Relaxed point defects in Au3LiO15Sr10 (Cm)

Each is one defect in a periodic cell, named by the atoms that it adds and removes. Nearby atoms may have rearranged, and its site needn't be the most stable one. Unless it was free, the lattice is the bulk crystal's, which may come from another functional.

One interstitial Au atom (Au10Li3O45Sr30, charge +2, atomic moments summing to 0.9 μB), relaxed in r2SCAN+rVV10:
88
Lattice="-7.9275 -6.5213 -0.0816 -7.9275 6.5213 -0.0816 0.9746 0 -13.0442" pbc="T T T"
Au -14.808 -0.021 -13.18
O -6.9 -4.502 -13.112
O -4.321 -2.345 -13.072
Sr -12.076 -1.907 -13.1
Sr -6.958 -1.938 -13.063
Sr -1.789 -1.872 -13.062
Sr -1.79 1.832 -13.061
Sr -12.077 1.867 -13.099
Sr -6.958 1.899 -13.062
O -4.321 2.306 -13.071
O -6.898 4.46 -13.112
O -8.077 -0.02 -11.768
O -2.81 -0.019 -11.675
O -13.553 -0.016 -11.59
Sr -9.249 -1.949 -10.62
Sr -9.249 1.911 -10.62
O -9.242 -4.506 -10.507
O -6.606 -2.054 -10.486
O -11.879 -2.047 -10.527
Sr -3.983 -1.919 -10.547
Au -11.868 -0.019 -10.508
Au -6.599 -0.02 -10.465
Sr -3.983 1.881 -10.546
O -11.879 2.009 -10.527
O -6.607 2.014 -10.485
O -9.24 4.468 -10.507
Sr -6.629 -4.562 -10.357
Au -1.305 -0.019 -10.398
Sr -6.627 4.525 -10.356
O -10.339 -0.02 -9.289
O -5.059 -0.02 -9.187
O 0.18 -0.019 -9.055
Sr -11.525 -1.988 -7.97
Li -14.232 -0.004 -7.975
Li -8.897 -0.017 -7.997
Sr -11.524 1.95 -7.97
Sr -8.978 -4.59 -7.921
O -6.268 -4.414 -7.861
O -8.938 -2.145 -7.921
Sr -6.241 -1.955 -7.919
Li -3.664 -0.024 -7.887
Sr -6.24 1.913 -7.918
O -8.939 2.105 -7.92
O -6.269 4.369 -7.864
Sr -8.973 4.55 -7.921
O -3.639 -2.142 -7.801
O -3.639 2.104 -7.801
O -12.731 -0.021 -6.621
O -7.459 -0.021 -6.64
O -2.258 -0.019 -6.416
Sr -8.62 -1.982 -5.466
Sr -8.618 1.94 -5.466
Sr -5.954 -4.569 -5.412
Sr -5.954 4.528 -5.416
O -8.634 -4.505 -5.265
O -11.257 -2.055 -5.302
O -5.999 -2.061 -5.261
Sr -3.388 -1.995 -5.314
Au -11.282 -0.02 -5.296
Au -6.019 -0.021 -5.277
O -11.257 2.014 -5.302
O -5.999 2.019 -5.261
Sr -3.389 1.955 -5.314
O -8.636 4.464 -5.267
Au -0.74 -0.021 -5.173
O -14.915 -0.023 -4.239
O -9.614 -0.02 -4.183
O -4.633 -0.02 -3.827
Au -13.528 -0.02 -2.762
Sr -8.195 -4.511 -2.655
O -5.592 -4.502 -2.681
O -8.23 -2.053 -2.696
O -2.926 -2.087 -2.672
Au -8.246 -0.021 -2.694
Au -2.901 -0.021 -2.717
O -8.23 2.012 -2.696
O -2.926 2.045 -2.67
Sr -8.193 4.469 -2.657
O -5.59 4.461 -2.681
Sr -10.829 -1.969 -2.521
Sr -10.83 1.928 -2.522
Sr -5.571 -1.955 -2.413
Sr -5.57 1.914 -2.412
O -12.045 -0.02 -1.494
O -1.257 -0.023 -1.477
O -6.844 -0.021 -1.345
O -10.509 -2.368 -0.11
O -10.51 2.328 -0.11

O in place of one Li atom (Au9Li2O46Sr30, charge +1), loosely relaxed in r2SCAN+rVV10:
87
Lattice="-7.9275 -6.5213 -0.0816 -7.9275 6.5213 -0.0816 0.9746 0 -13.0442" pbc="T T T"
Sr -12.226 -1.881 -13.157
Sr -12.158 1.871 -13.16
Sr -6.994 -1.829 -13.112
Sr -6.952 1.842 -13.087
Sr -1.667 1.869 -13.055
O -9.577 2.295 -13.131
O -4.25 2.255 -13.058
O -6.934 4.196 -13.114
O -4.237 -2.272 -13.03
Sr -1.598 -1.864 -13.011
O -13.387 -0.001 -11.844
O -8.109 0 -11.73
O -2.7 -0.008 -11.562
Sr -6.606 -4.524 -10.854
Sr -9.306 -1.891 -10.654
Sr -9.27 1.906 -10.657
O -11.91 -2.034 -10.561
Sr -3.968 -1.934 -10.565
Sr -4.009 1.908 -10.587
Sr -6.567 4.539 -10.636
O -9.223 -4.445 -10.482
O -6.621 -2.05 -10.489
Au -11.909 0.007 -10.541
Au -6.605 -0.02 -10.464
O -11.911 2.039 -10.544
O -6.609 2.007 -10.491
O -9.155 4.548 -10.41
Au -1.234 0.06 -10.297
O -10.362 0 -9.272
O -5.059 -0.05 -9.191
O 0.567 0.076 -9.233
O -6.528 -4.51 -8.092
O -7.073 -5.861 -7.965
Sr -11.713 -1.9 -8.018
Sr -6.316 -1.924 -7.95
Li -8.98 -0.031 -7.969
Sr -11.47 1.9 -7.989
Sr -9.186 -4.435 -7.935
O -8.945 -2.088 -7.867
Li -3.684 -0.063 -7.889
Sr -6.279 1.866 -7.926
O -6.36 4.196 -7.857
Sr -8.838 4.501 -7.898
O -3.753 -2.211 -7.783
O -8.982 2.095 -7.834
O -3.698 2.146 -7.817
O -7.482 -0.036 -6.563
O -12.727 0.054 -6.627
O -2.279 -0.009 -6.465
Sr -6.022 4.589 -5.475
Sr -5.967 -4.563 -5.351
Sr -8.673 -1.975 -5.389
Sr -8.627 1.954 -5.377
O -8.662 -4.478 -5.329
O -6.014 -2.079 -5.315
O -11.299 -2.035 -5.347
Sr -3.386 -2.002 -5.331
Au -11.272 0.001 -5.326
Au -6.004 -0.038 -5.269
O -11.26 2.03 -5.301
Sr -3.43 1.981 -5.31
O -8.662 4.482 -5.265
Au -0.759 0.004 -5.202
O -6.002 1.996 -5.24
O -14.937 0.046 -4.266
O -9.798 -0.043 -3.955
O -4.579 -0.056 -3.851
Au -13.509 -0.01 -2.828
Au -8.173 -0.01 -2.757
O -5.565 -4.493 -2.735
O -2.907 -2.05 -2.657
O -8.193 -2.039 -2.735
Au -2.888 -0.017 -2.721
O -8.204 2.023 -2.725
O -2.926 2.023 -2.696
O -5.594 4.478 -2.707
Sr -8.175 -4.553 -2.488
Sr -10.837 -1.956 -2.491
Sr -10.809 1.937 -2.482
Sr -8.169 4.539 -2.455
Sr -5.52 -1.96 -2.36
Sr -5.539 1.939 -2.411
O -12.07 -0.014 -1.514
O -6.746 -0.003 -1.432
O -1.426 0 -1.434
O -7.915 -4.188 -0.153
O -10.548 -2.297 -0.112

O in place of one Li atom (Au9Li2O46Sr30, charge -1), relaxed in r2SCAN+rVV10:
87
Lattice="-7.9275 -6.5213 -0.0816 -7.9275 6.5213 -0.0816 0.9746 0 -13.0442" pbc="T T T"
Sr -12.207 -1.86 -13.159
Sr -12.199 1.828 -13.155
O -6.964 -4.257 -13.112
Sr -6.992 -1.891 -13.077
Sr -1.713 1.847 -13.052
Sr -6.98 1.865 -13.076
Sr -1.68 -1.88 -13.047
O -13.377 -0.021 -11.832
O -2.956 -0.026 -11.778
O -8.158 -0.024 -11.721
Sr -6.684 -4.677 -10.687
O -9.328 -4.513 -10.572
O -11.914 -2.047 -10.553
Sr -9.312 -1.947 -10.623
Sr -4.028 -1.948 -10.645
Sr -9.307 1.91 -10.632
Sr -4.034 1.893 -10.641
O -9.32 4.454 -10.556
Sr -6.643 4.616 -10.619
O -6.645 -2.068 -10.489
Au -11.909 -0.014 -10.522
Au -6.639 -0.029 -10.473
Au -1.425 -0.034 -10.504
O -11.939 2.015 -10.52
O -6.648 2.003 -10.504
O 0.139 -0.03 -9.329
O -10.387 -0.015 -9.232
O -5.054 -0.033 -9.244
Sr -8.958 -4.61 -8.006
Sr -11.642 -1.959 -7.992
Sr -6.249 -1.889 -7.951
Li -8.956 -0.028 -7.994
Li -3.641 -0.037 -7.958
Sr -11.527 1.928 -7.955
Sr -6.239 1.882 -7.959
Sr -8.788 4.609 -7.98
O -8.928 -2.13 -7.925
O -8.965 2.117 -7.899
O -6.287 4.193 -7.855
O -6.323 -4.24 -7.818
O -3.689 -2.146 -7.797
O -3.643 2.096 -7.827
O -6.801 -5.547 -7.311
O -7.424 -0.018 -6.629
O -12.677 0.041 -6.509
O -2.221 0 -6.49
Sr -8.608 -2.013 -5.478
Sr -8.585 1.992 -5.464
Sr -6.018 4.631 -5.487
Sr -3.339 -1.99 -5.371
Sr -3.377 1.991 -5.362
Sr -5.977 -4.569 -5.315
O -11.237 -2.049 -5.307
O -5.971 -2.039 -5.277
Au -11.202 -0.009 -5.262
Au -5.983 -0.005 -5.287
O -11.2 2.042 -5.258
O -5.98 2.033 -5.274
O -8.612 4.505 -5.317
O -8.702 -4.463 -5.22
Au -0.746 0.024 -5.189
O -9.487 -0.031 -4.204
O -15.138 0.043 -3.963
O -4.609 0 -3.829
Au -13.453 -0.014 -2.836
O -5.545 -4.497 -2.692
O -8.187 -2.048 -2.703
O -2.921 -2.046 -2.695
Au -8.178 -0.01 -2.707
Au -2.91 -0.01 -2.721
O -8.203 2.031 -2.718
O -2.946 2.022 -2.676
O -5.554 4.477 -2.738
Sr -10.79 -1.989 -2.524
Sr -10.789 1.962 -2.508
Sr -8.167 4.575 -2.458
Sr -8.189 -4.579 -2.436
Sr -5.555 -1.949 -2.387
Sr -5.57 1.947 -2.408
O -11.965 -0.024 -1.58
O -6.773 -0.004 -1.351
O -1.478 -0.012 -1.404
O -5.281 -2.362 -0.057
O -10.561 -2.311 -0.141
O -10.567 2.278 -0.12
O -5.284 2.328 -0.058
O -7.929 4.227 -0.089

O in place of one Sr atom (Au9Li3O46Sr29, charge +2, atomic moments summing to 1.7 μB), loosely relaxed in r2SCAN+rVV10:
87
Lattice="-7.9275 -6.5213 -0.0816 -7.9275 6.5213 -0.0816 0.9746 0 -13.0442" pbc="T T T"
Sr -12.58 -1.842 -13.158
O -7.549 -2.538 -13.056
Sr -6.935 1.709 -13.081
Sr -12.207 1.76 -13.081
O -9.788 2.325 -13.074
Sr -1.458 -1.815 -12.996
O -2.825 -0.011 -11.697
O -13.545 0.07 -11.746
O -8.224 0.067 -11.661
O -9.256 -4.459 -10.579
O -11.908 -2.011 -10.624
Sr -9.191 -1.876 -10.569
Sr -4.005 -1.908 -10.602
Sr -4.008 1.933 -10.56
Au -11.964 0.017 -10.52
Au -6.651 -0.009 -10.471
Sr -9.307 1.948 -10.547
O -11.965 2.048 -10.508
O -6.618 2.034 -10.509
O -9.252 4.516 -10.474
Sr -6.668 4.601 -10.493
Sr -6.641 -4.53 -10.381
O -6.623 -2.027 -10.393
Au -1.337 0.026 -10.396
O -10.409 0.001 -9.276
O -5.074 0.012 -9.238
O 0.158 0.037 -9.075
Sr -11.569 -1.95 -8.02
Li -14.232 0.009 -8.015
Li -8.959 0.009 -7.99
Sr -11.555 1.973 -7.977
Sr -8.964 -4.548 -7.938
O -6.306 -4.378 -7.854
O -8.947 -2.099 -7.925
Sr -6.242 -1.916 -7.91
Li -3.67 -0.02 -7.943
Sr -6.287 1.944 -7.936
O -8.952 2.119 -7.863
O -6.294 4.393 -7.892
Sr -8.955 4.569 -7.918
O -3.646 -2.107 -7.811
O -3.645 2.125 -7.84
O -12.732 0.002 -6.669
O -7.482 0.033 -6.537
O -2.246 -0.005 -6.453
Sr -8.646 -1.955 -5.472
Sr -5.988 -4.528 -5.428
Sr -8.661 1.979 -5.392
Sr -3.402 1.981 -5.389
Sr -6 4.561 -5.436
O -8.668 -4.482 -5.284
O -11.27 -2.029 -5.313
O -6.002 -2.034 -5.283
Sr -3.404 -1.983 -5.325
Au -11.29 0.007 -5.336
O -11.302 2.038 -5.302
O -8.64 4.488 -5.268
Au -5.999 -0.002 -5.25
Au -0.751 -0.002 -5.191
O -5.986 2.04 -5.229
O -14.926 0.08 -4.23
O -4.6 -0.126 -3.803
O -9.958 0.049 -3.84
O -8.26 -2.049 -2.924
Au -13.544 -0.02 -2.756
Au -8.229 -0.025 -2.776
Sr -8.249 -4.486 -2.703
O -2.88 -2.015 -2.681
Au -2.893 0.009 -2.739
O -8.283 2.014 -2.694
O -2.957 2.051 -2.726
O -5.612 4.482 -2.74
O -5.658 -4.513 -2.58
Sr -10.882 -1.949 -2.611
Sr -8.212 4.531 -2.553
Sr -10.919 1.984 -2.483
Sr -5.589 1.957 -2.491
Sr -5.661 -1.951 -2.293
O -6.743 0.038 -1.515
O -1.387 0.075 -1.473
O -12.095 -0.09 -1.429
O -9.883 -2.436 -0.204
O -8.114 -3.859 -0.09
O -4.781 -2.479 -0.066
Sr -2.816 1.701 -0.052
O -5.101 2.398 -0.113
O -7.951 4.116 -0.128

O in place of one Sr atom (Au9Li3O46Sr29, charge -2), loosely relaxed in r2SCAN+rVV10:
87
Lattice="-7.9275 -6.5213 -0.0816 -7.9275 6.5213 -0.0816 0.9746 0 -13.0442" pbc="T T T"
Sr -12.213 -1.85 -13.142
Sr -6.941 -1.843 -13.099
Sr -12.271 1.88 -13.13
Sr -6.948 1.854 -13.085
Sr -1.864 -1.847 -12.998
Sr -1.734 1.874 -13.011
O -13.41 0.02 -11.812
O -8.142 0.013 -11.741
O -2.916 -0.011 -11.616
Sr -9.293 1.932 -10.653
Sr -6.661 4.602 -10.705
Sr -6.664 -4.566 -10.631
O -11.924 -2.016 -10.552
O -6.674 -2.025 -10.607
Sr -9.279 -1.892 -10.629
Sr -4.033 1.927 -10.558
O -9.255 4.48 -10.568
O -9.285 -4.491 -10.525
Au -11.921 0.02 -10.519
O -11.93 2.047 -10.546
O -6.654 2.049 -10.476
Au -6.642 -0.009 -10.448
Au -1.354 -0.018 -10.42
Sr -4.136 -1.918 -10.301
O -10.367 0.042 -9.265
O 0.246 -0.049 -9.223
O -5.07 0.097 -9.224
Li -14.216 -0.196 -8.07
O -6.434 -4.794 -8.045
Sr -8.941 -4.498 -8.02
Sr -11.61 -1.934 -7.997
Li -8.911 -0.111 -7.976
Li -3.678 -0.052 -7.969
Sr -11.513 2.023 -7.999
Sr -8.828 4.565 -8
O -3.304 -2.047 -7.941
Sr -6.299 1.892 -7.901
O -8.905 2.118 -7.875
O -3.663 2.137 -7.854
O -9.198 -2.119 -7.844
O -6.267 4.367 -7.799
O -5.826 -3.509 -7.567
O -12.786 0.043 -6.598
O -2.102 0.093 -6.592
O -7.596 0.127 -6.359
Sr -8.49 -1.967 -5.566
Sr -3.408 -1.935 -5.531
Sr -5.993 -4.465 -5.409
Sr -8.691 2.046 -5.385
Sr -3.298 2.058 -5.436
Sr -6.014 4.559 -5.354
O -8.582 -4.454 -5.309
O -11.288 -1.995 -5.276
Au -11.285 0.031 -5.323
O -11.282 2.074 -5.345
O -8.65 4.527 -5.325
Au -0.691 0.036 -5.24
Au -6.02 0.051 -5.181
O -5.97 2.099 -5.247
O -5.971 -1.964 -5.007
O -4.242 0.084 -4.264
O -15.222 -0.061 -3.885
O -9.912 0.126 -3.86
O -8.251 -2.018 -2.751
Au -13.506 0.019 -2.82
Au -8.202 0.019 -2.791
O -5.61 -4.473 -2.731
O -2.978 -2.011 -2.702
Au -2.98 0.019 -2.705
O -8.207 2.063 -2.736
O -2.95 2.059 -2.688
O -5.581 4.507 -2.698
Sr -5.565 -1.964 -2.469
Sr -10.822 -1.915 -2.501
Sr -10.86 1.999 -2.47
Sr -5.544 2.01 -2.452
Sr -8.245 -4.564 -2.438
Sr -8.258 4.588 -2.378
O -12.059 0.036 -1.514
O -6.715 0.018 -1.526
O -1.601 0.002 -1.325
O -7.918 -4.212 -0.104
O -10.579 -2.287 -0.115
O -5.295 -2.305 -0.103
O -10.552 2.315 -0.115
O -5.268 2.304 -0.078
O -7.841 4.209 -0.085

O in place of one Sr atom (Au9Li3O46Sr29, charge +1, atomic moments summing to 0.8 μB), loosely relaxed in r2SCAN+rVV10:
87
Lattice="-7.9275 -6.5213 -0.0816 -7.9275 6.5213 -0.0816 0.9746 0 -13.0442" pbc="T T T"
Sr -12.538 -1.853 -13.159
O -7.249 -3.99 -13.111
Sr -6.971 1.724 -13.083
Sr -12.231 1.768 -13.089
O -9.757 2.317 -13.083
O -7.682 -2.596 -12.99
Sr -1.46 -1.82 -12.995
O -13.527 0.06 -11.76
O -2.828 -0.028 -11.683
O -8.209 0.118 -11.647
Sr -9.128 -1.896 -10.749
O -11.906 -2.014 -10.628
Sr -4.007 -1.914 -10.593
Sr -3.998 1.933 -10.584
O -9.282 -4.476 -10.542
Sr -6.669 -4.501 -10.482
Au -11.95 0.014 -10.53
Au -6.631 0.014 -10.454
O -11.961 2.045 -10.518
Sr -9.307 1.959 -10.529
O -6.608 2.061 -10.503
O -9.239 4.508 -10.472
Sr -6.657 4.606 -10.503
Au -1.341 0.016 -10.382
O -6.586 -2.008 -10.347
O -10.399 0.002 -9.284
O -5.048 0.024 -9.229
O 0.169 0.041 -9.082
Sr -8.95 -4.53 -7.951
Sr -11.524 -1.951 -8.046
Li -14.221 0.028 -8.033
Li -8.944 -0.009 -8.018
Sr -11.57 1.972 -7.981
O -6.301 -4.375 -7.85
O -8.938 -2.102 -7.904
Sr -6.253 -1.919 -7.91
Li -3.662 -0.02 -7.936
Sr -6.264 1.954 -7.939
O -8.951 2.125 -7.872
O -6.291 4.398 -7.887
Sr -8.941 4.576 -7.917
O -3.634 -2.109 -7.813
O -3.645 2.133 -7.821
O -12.732 0.01 -6.673
O -7.477 0.045 -6.546
O -2.247 -0.003 -6.441
Sr -8.65 -1.952 -5.462
Sr -6.003 -4.522 -5.419
Sr -8.658 1.979 -5.401
Sr -3.386 1.994 -5.379
Sr -5.984 4.564 -5.438
O -8.663 -4.478 -5.283
O -11.271 -2.023 -5.335
O -5.999 -2.032 -5.293
Sr -3.401 -1.98 -5.326
Au -11.292 0.009 -5.338
O -11.302 2.043 -5.297
O -8.629 4.49 -5.268
Au -5.998 -0.001 -5.249
Au -0.749 0.005 -5.18
O -5.982 2.042 -5.225
O -14.926 0.072 -4.225
O -9.95 0.048 -3.851
O -4.618 -0.153 -3.79
O -8.229 -2.028 -2.948
Au -13.546 -0.018 -2.753
Au -8.223 -0.009 -2.781
O -2.879 -2.027 -2.686
Au -2.901 -0.004 -2.744
O -8.293 2.03 -2.7
O -2.963 2.037 -2.74
O -5.612 4.484 -2.735
Sr -8.252 -4.456 -2.599
O -5.653 -4.507 -2.588
Sr -8.206 4.53 -2.554
Sr -10.842 -1.94 -2.546
Sr -10.929 1.994 -2.488
Sr -5.575 1.96 -2.473
Sr -5.684 -1.946 -2.261
O -1.391 0.044 -1.487
O -6.745 0.064 -1.51
O -12.104 -0.072 -1.423
O -10.083 -2.501 -0.237
O -4.77 -2.487 -0.052
O -5.122 2.378 -0.104
O -7.938 4.138 -0.123
Sr -2.789 1.689 -0.047

O in place of one Sr atom (Au9Li3O46Sr29, charge -1, atomic moments summing to 0.9 μB), loosely relaxed in r2SCAN+rVV10:
87
Lattice="-7.9275 -6.5213 -0.0816 -7.9275 6.5213 -0.0816 0.9746 0 -13.0442" pbc="T T T"
Sr -12.229 -1.853 -13.138
Sr -6.951 -1.833 -13.11
Sr -12.253 1.878 -13.129
Sr -6.939 1.854 -13.081
O -9.59 2.312 -13.146
O -6.889 4.215 -13.118
Sr -1.828 -1.844 -12.993
Sr -1.751 1.87 -13.022
O -13.405 0.022 -11.798
O -8.133 0.009 -11.747
O -2.885 -0.02 -11.608
Sr -6.688 -4.554 -10.71
Sr -9.283 -1.898 -10.653
Sr -9.279 1.928 -10.676
Sr -6.658 4.607 -10.687
O -6.668 -2.034 -10.613
Sr -4.043 1.919 -10.573
O -9.293 -4.482 -10.537
O -11.926 -2.019 -10.55
Au -11.917 0.016 -10.505
O -11.933 2.041 -10.512
O -6.651 2.039 -10.47
O -9.242 4.494 -10.53
Sr -4.129 -1.928 -10.354
Au -6.638 -0.02 -10.448
Au -1.337 -0.001 -10.4
O -10.342 0.025 -9.267
O 0.259 0.029 -9.169
O -5.063 0.072 -9.226
O -6.408 -4.571 -8.059
Li -14.205 -0.163 -8.056
Sr -9.025 -4.502 -8.032
Sr -11.611 -1.942 -8.003
Li -8.863 -0.171 -7.987
Li -3.707 -0.06 -7.95
Sr -11.371 1.964 -7.98
Sr -8.819 4.573 -7.99
O -3.359 -2.116 -7.915
Sr -6.303 1.886 -7.909
O -8.9 2.132 -7.858
O -3.669 2.131 -7.85
O -9.198 -2.145 -7.821
O -6.289 4.38 -7.804
O -5.751 -3.399 -7.6
O -12.804 0.075 -6.619
O -2.127 0.056 -6.596
O -7.605 0.103 -6.371
Sr -8.544 -1.963 -5.527
Sr -3.384 -1.943 -5.465
O -8.565 -4.463 -5.36
Sr -8.667 2.032 -5.364
Sr -3.313 2.045 -5.421
Sr -6.019 4.553 -5.355
Sr -5.971 -4.45 -5.341
O -11.314 -1.991 -5.289
Au -11.305 0.034 -5.33
Au -0.69 0.028 -5.261
O -11.278 2.071 -5.346
O -5.976 2.077 -5.254
O -8.649 4.522 -5.318
Au -6.029 0.028 -5.196
O -5.981 -1.99 -5.04
O -4.269 0.07 -4.246
O -15.216 -0.023 -3.913
O -9.928 0.105 -3.876
O -8.257 -2.021 -2.759
Au -13.507 0.017 -2.827
Au -8.214 0.015 -2.797
O -5.6 -4.473 -2.742
O -2.976 -2.015 -2.706
Au -2.98 0.016 -2.707
O -8.216 2.059 -2.736
O -2.953 2.055 -2.7
O -5.595 4.507 -2.703
Sr -5.564 -1.961 -2.453
Sr -10.836 -1.92 -2.492
Sr -10.854 1.989 -2.458
Sr -5.552 2.002 -2.462
Sr -8.249 -4.563 -2.437
Sr -8.25 4.597 -2.383
O -12.071 0.029 -1.511
O -6.732 0.017 -1.531
O -1.596 0.006 -1.334
O -7.912 -4.208 -0.115
O -10.585 -2.291 -0.116
O -5.286 -2.298 -0.087
O -5.277 2.296 -0.083

O in place of one Sr atom (Au9Li3O46Sr29, charge +3, atomic moments summing to 0.9 μB), loosely relaxed in r2SCAN+rVV10:
87
Lattice="-7.9275 -6.5213 -0.0816 -7.9275 6.5213 -0.0816 0.9746 0 -13.0442" pbc="T T T"
O -7.577 -2.511 -13.101
Sr -12.594 -1.865 -13.142
Sr -12.547 1.699 -13.121
Sr -6.657 1.657 -13.069
O -10.374 2.707 -13.099
Sr -1.321 -1.682 -12.972
O -13.608 0.021 -11.704
O -2.834 -0.022 -11.693
O -8.203 0.135 -11.707
O -9.268 -4.462 -10.563
O -11.892 -2.02 -10.629
Sr -9.174 -1.853 -10.6
Sr -3.972 -1.934 -10.535
Au -11.973 0.009 -10.537
Au -6.647 0.001 -10.477
Sr -3.98 1.934 -10.495
O -12.007 2.037 -10.529
Sr -9.311 1.967 -10.531
O -6.598 2.035 -10.49
O -9.236 4.513 -10.477
O -6.608 -2.018 -10.421
Au -1.343 0.024 -10.381
Sr -6.654 4.571 -10.427
Sr -6.663 -4.531 -10.324
O -10.398 0.021 -9.322
O -5.09 -0.003 -9.226
O 0.141 0.035 -9.052
Sr -11.547 -1.941 -8.026
Li -14.228 -0.007 -7.999
Li -8.958 0.013 -8
Sr -11.56 1.96 -7.979
Sr -8.969 -4.548 -7.928
O -8.936 -2.086 -7.938
Sr -6.256 -1.914 -7.909
Li -3.665 -0.02 -7.936
Sr -6.287 1.938 -7.924
O -8.951 2.109 -7.885
O -6.284 4.395 -7.885
Sr -8.952 4.568 -7.914
O -6.303 -4.379 -7.847
O -3.639 -2.114 -7.847
O -3.643 2.122 -7.844
O -12.691 0.001 -6.67
O -7.491 0.031 -6.519
O -2.232 -0.009 -6.464
Sr -8.645 -1.959 -5.471
Sr -5.979 -4.536 -5.435
Sr -8.664 1.974 -5.384
Sr -3.393 1.971 -5.392
Sr -5.975 4.561 -5.441
O -8.665 -4.489 -5.289
O -11.253 -2.027 -5.301
O -5.991 -2.035 -5.271
Sr -3.386 -1.98 -5.348
Au -11.273 0.009 -5.31
O -11.298 2.042 -5.269
O -8.635 4.479 -5.266
Au -5.998 -0.001 -5.246
Au -0.744 -0.009 -5.192
O -5.988 2.04 -5.227
O -14.891 0.045 -4.27
O -4.517 -0.147 -3.878
O -9.984 0.07 -3.77
O -8.246 -2.05 -2.94
Au -13.559 -0.015 -2.75
Au -8.221 -0.035 -2.774
Sr -8.273 -4.466 -2.742
O -2.864 -2.006 -2.658
Au -2.871 0.019 -2.727
O -8.283 1.997 -2.65
O -2.954 2.058 -2.719
O -5.605 4.488 -2.717
O -5.692 -4.505 -2.588
Sr -10.893 -1.928 -2.589
Sr -5.56 1.955 -2.557
Sr -8.201 4.498 -2.579
Sr -10.958 2.002 -2.474
Sr -5.607 -1.97 -2.402
O -6.659 -0.01 -1.597
O -1.353 0.098 -1.47
O -12.147 -0.052 -1.372
O -9.925 -2.417 -0.195
O -8.148 -3.853 -0.096
O -4.488 -2.727 -0.06
O -5.136 2.37 -0.122
O -7.968 4.033 -0.131
Sr -2.837 1.724 -0.041

O in place of one Au atom (Au8Li3O46Sr30, charge -1), loosely relaxed in r2SCAN+rVV10:
87
Lattice="-7.9275 -6.5213 -0.0816 -7.9275 6.5213 -0.0816 0.9746 0 -13.0442" pbc="T T T"
O -7.064 -4.185 -13.118
O -4.342 -2.286 -13.085
O -4.343 2.286 -13.083
O -7.067 4.185 -13.117
O -13.461 0 -11.845
O -2.829 0 -11.76
O -8.153 0.001 -11.724
Sr -6.678 -4.6 -10.635
O -9.301 -4.481 -10.558
O -11.954 -2.033 -10.593
Sr -9.332 -1.899 -10.615
Sr -4.036 -1.917 -10.634
Au -11.954 0 -10.573
Sr -9.333 1.9 -10.611
Sr -4.036 1.916 -10.632
O -11.956 2.034 -10.592
O -9.3 4.481 -10.559
Sr -6.677 4.601 -10.634
O -6.663 -2.031 -10.496
Au -6.652 0 -10.454
Au -1.359 0 -10.453
O -6.662 2.032 -10.495
O -10.412 0 -9.286
O -5.097 0 -9.207
O 0.18 0.001 -9.173
Sr -8.915 -4.567 -7.98
Sr -11.64 -1.957 -8.02
Li -14.266 -0.002 -8.015
Li -8.99 0 -7.982
Li -3.651 0 -7.96
Sr -11.64 1.957 -8.019
Sr -8.916 4.567 -7.98
O -6.315 -4.402 -7.874
O -8.957 -2.115 -7.918
O -3.685 -2.146 -7.879
Sr -6.29 -1.982 -7.93
Sr -6.29 1.983 -7.93
O -8.957 2.115 -7.918
O -3.685 2.146 -7.878
O -6.315 4.402 -7.878
O -12.78 0 -6.657
O -2.205 0 -6.604
O -7.562 0.001 -6.515
O -11.274 -2.03 -5.372
Sr -8.649 -2.001 -5.414
Sr -3.353 -1.961 -5.436
Au -11.279 0 -5.402
O -11.275 2.031 -5.372
Sr -8.649 2.002 -5.414
Sr -3.352 1.963 -5.435
O -8.645 -4.481 -5.319
O -6.01 -2.031 -5.295
Au -6.033 0.001 -5.276
O -6.01 2.032 -5.294
O -8.643 4.481 -5.32
Sr -5.995 -4.599 -5.209
Au -0.732 0 -5.234
Sr -5.994 4.6 -5.208
O -4.338 0 -4.194
O -15.104 0 -4.09
O -9.938 0.002 -3.925
O -8.291 -2.034 -2.768
Au -8.271 0.001 -2.79
O -8.291 2.035 -2.767
O -5.593 -4.223 -2.71
O -2.938 -2.031 -2.704
Au -2.931 0 -2.724
O -2.939 2.032 -2.703
O -5.59 4.224 -2.709
Sr -11.02 -1.963 -2.639
Sr -11.023 1.966 -2.642
Sr -8.086 -4.613 -2.511
Sr -5.549 -1.889 -2.469
Sr -5.55 1.89 -2.469
Sr -8.084 4.613 -2.51
O -12.061 0.002 -1.45
O -6.844 0 -1.465
O -1.525 0 -1.378
O -11.008 0.008 -0.497
O -10.679 -2.149 -0.167
Sr -13.377 -1.875 -0.228
Sr -13.381 1.876 -0.23
O -10.683 2.144 -0.167
Sr -7.96 -1.835 -0.082
Sr -7.954 1.835 -0.081
Sr -2.671 -1.9 -0.05
Sr -2.67 1.9 -0.048
